Relaxed structures from a DFT study of the aqueous equilibrium [Ge(OH)4] + C3H6O3 ⇌ [Ge(C3H4O3)(OH)2(H2O)] + H2O; ligand, in any protonation state: L-lactate

They can include metastable forms and fragments. Learned potentials proposed many of the starting structures.

A dissolved species (3 C, 1 Ge, 8 H and 6 O atoms, singlet), relaxed in B3LYP-D4 in a continuum of water:
18
pbc="F F F"
Ge -0.772 1 -0.317
O 0.482 0.195 0.687
C 1.294 -0.747 -0.014
C 1.162 -2.135 0.603
C 0.92 -0.755 -1.501
O 1.507 -1.447 -2.322
O -0.078 0.037 -1.811
H 2.344 -0.409 0.041
H 0.125 -2.498 0.519
H 1.438 -2.091 1.667
H 1.832 -2.844 0.097
O -2.442 0.387 -0.377
O -1.394 1.943 1.424
O -0.446 2.587 -1.045
H -2.545 -0.267 -1.088
H -1.889 1.371 2.039
H -0.684 2.355 1.95
H -0.857 3.315 -0.551

A dissolved species (3 C, 1 Ge, 8 H and 6 O atoms, singlet), relaxed in B3LYP-D4 in a continuum of water:
18
pbc="F F F"
Ge -0.816 1.369 -0.694
O 0.838 0.897 -0.208
C 1.231 -0.376 0.265
C 1.203 -0.444 1.794
C 0.349 -1.455 -0.34
O -0.701 -1.186 -0.906
O 0.804 -2.682 -0.181
H 2.257 -0.56 -0.094
H 1.846 0.353 2.195
H 0.178 -0.3 2.167
H 1.583 -1.413 2.147
O -0.623 3.129 -0.496
O -1.206 1.188 -2.423
O -2.127 0.942 0.434
H -1.286 0.251 -2.668
H 0.181 -3.331 -0.564
H -2.326 -0.008 0.407
H -1.384 3.627 -0.835

A dissolved species (3 C, 1 Ge, 10 H and 7 O atoms, singlet), relaxed in B3LYP-D4 in a continuum of water:
21
pbc="F F F"
Ge -0.138 1.123 0.393
O 0.732 -0.49 0.478
C 1.238 -0.951 -0.763
C 0.725 -2.354 -1.082
C 0.892 0.044 -1.878
O 0.218 1.093 -1.484
O 1.233 -0.132 -3.044
H 2.343 -0.97 -0.716
H 1.174 -2.727 -2.013
H -0.371 -2.353 -1.19
H 0.999 -3.037 -0.265
O -0.557 0.748 2.383
O -1.869 -0.191 -0.03
O -1.512 2.305 0.34
O 1.231 2.25 0.808
H -2.715 0.106 0.344
H -1.156 3.202 0.441
H 1.109 2.655 1.679
H -1.474 0.943 2.649
H -0.373 -0.168 2.658
H -1.73 -1.098 0.29

A dissolved species (3 C, 1 Ge, 6 H and 5 O atoms, singlet), relaxed in B3LYP-D4 in a continuum of water:
15
pbc="F F F"
Ge 1.137 1.028 -0.263
O 0.502 -0.537 -0.803
C -0.87 -0.727 -0.416
C -1.014 -1.965 0.459
C -1.395 0.528 0.296
O -0.488 1.494 0.459
O -2.538 0.646 0.688
H -1.471 -0.835 -1.335
H -0.443 -1.848 1.392
H -2.073 -2.133 0.703
H -0.637 -2.842 -0.087
O 2.351 0.893 0.996
O 1.552 2.09 -1.595
H 2.323 2.656 -1.412
H 3.062 1.553 0.917

A dissolved species with 12 outer waters (3 C, 1 Ge, 32 H and 18 O atoms, singlet), relaxed in B3LYP-D4 in a continuum of water:
54
pbc="F F F"
Ge 0.032 -1.224 0.934
O 1.568 -1.688 1.767
C 2.599 -2.23 0.948
C 3.001 -3.62 1.431
C 2.127 -2.257 -0.509
O 2.832 -2.644 -1.444
O 0.917 -1.837 -0.675
H 3.471 -1.552 0.984
H 2.15 -4.314 1.359
H 3.328 -3.565 2.48
H 3.832 -4.01 0.826
O -1.363 -2.316 0.692
O -0.631 -0.695 2.677
O -0.113 0.385 0.163
H -1.346 -2.688 -0.228
H -1.557 -0.247 2.669
H -0.012 -0.039 3.151
H -0.688 1.061 0.612
O -2.287 3.701 -1.081
H -2.272 3.044 -1.824
H -1.68 4.405 -1.356
O 1.973 2.453 -2.635
H 1.278 1.753 -2.715
H 1.52 3.281 -2.855
O 0.042 0.489 -2.592
H 0.266 -0.401 -2.943
H -0.019 0.385 -1.613
O -2.294 1.81 -3.058
H -2.273 2.19 -3.95
H -1.455 1.29 -2.977
O -2.877 0.54 2.595
H -2.526 1.323 2.109
H -3.368 0.01 1.919
O 0.718 -2.131 -3.459
H 1.515 -2.356 -2.934
H 0.92 -2.383 -4.373
O -1.405 -3.267 -1.899
H -0.698 -2.875 -2.458
H -2.234 -3.041 -2.346
O -1.501 2.451 1.212
H -1.767 2.953 0.401
H -0.697 2.888 1.572
O 0.933 1.023 3.837
H 0.585 1.308 4.696
H 0.972 1.843 3.282
O 1.007 3.166 2.132
H 1.544 2.842 1.361
H 1.388 4.017 2.396
O 2.223 1.872 0.094
H 2.221 2.212 -0.829
H 1.457 1.253 0.106
O -3.857 -1.147 0.678
H -2.991 -1.623 0.681
H -4.505 -1.797 0.99

A dissolved species with 12 outer waters (3 C, 1 Ge, 32 H and 18 O atoms, singlet), relaxed in B3LYP-D4 in a continuum of water:
54
pbc="F F F"
Ge 0.358 0.271 0.854
O 1.527 0.12 2.223
C 1.836 -1.117 2.827
C 1.359 -1.159 4.279
C 1.216 -2.233 2.008
O 0.5 -1.93 1.043
O 1.463 -3.447 2.369
H 2.93 -1.27 2.791
H 1.813 -0.321 4.829
H 0.264 -1.066 4.327
H 1.663 -2.099 4.76
O 0.43 2.075 0.916
O 0.916 0.026 -0.827
O -1.393 0.062 1.133
H 0.92 -0.91 -1.147
H 0.977 -4.153 1.769
H -1.757 -0.855 1.017
H -0.125 2.515 0.227
O -3.063 1.966 2.1
H -3.922 1.532 2.207
H -2.462 1.263 1.742
O 0.545 -1.792 -4.658
H 0.491 -0.811 -4.798
H 1.264 -2.092 -5.234
O 0.267 -5.2 0.987
H 0.893 -5.805 0.56
H -0.237 -4.767 0.245
O -1.088 -3.868 -0.935
H -0.393 -3.341 -1.413
H -1.553 -4.379 -1.613
O 2.646 3.545 0.489
H 2.942 3.906 1.338
H 1.882 2.949 0.713
O -2.618 -2.33 0.772
H -2.093 -2.893 0.153
H -2.655 -2.837 1.597
O -0.867 1.271 -2.537
H -0.239 0.783 -1.955
H -0.953 2.144 -2.09
O 0.897 -2.415 -2.058
H 1.737 -2.892 -1.974
H 0.806 -2.199 -3.026
O 1.184 5.297 -1.057
H 1.766 4.75 -0.472
H 1.061 6.132 -0.582
O -3.17 4.158 0.476
H -3.157 3.378 1.088
H -3.073 4.932 1.051
O 0.259 0.911 -4.951
H 1.106 1.381 -4.978
H -0.141 1.146 -4.069
O -0.944 3.534 -0.99
H -1.731 3.868 -0.494
H -0.283 4.264 -1.034
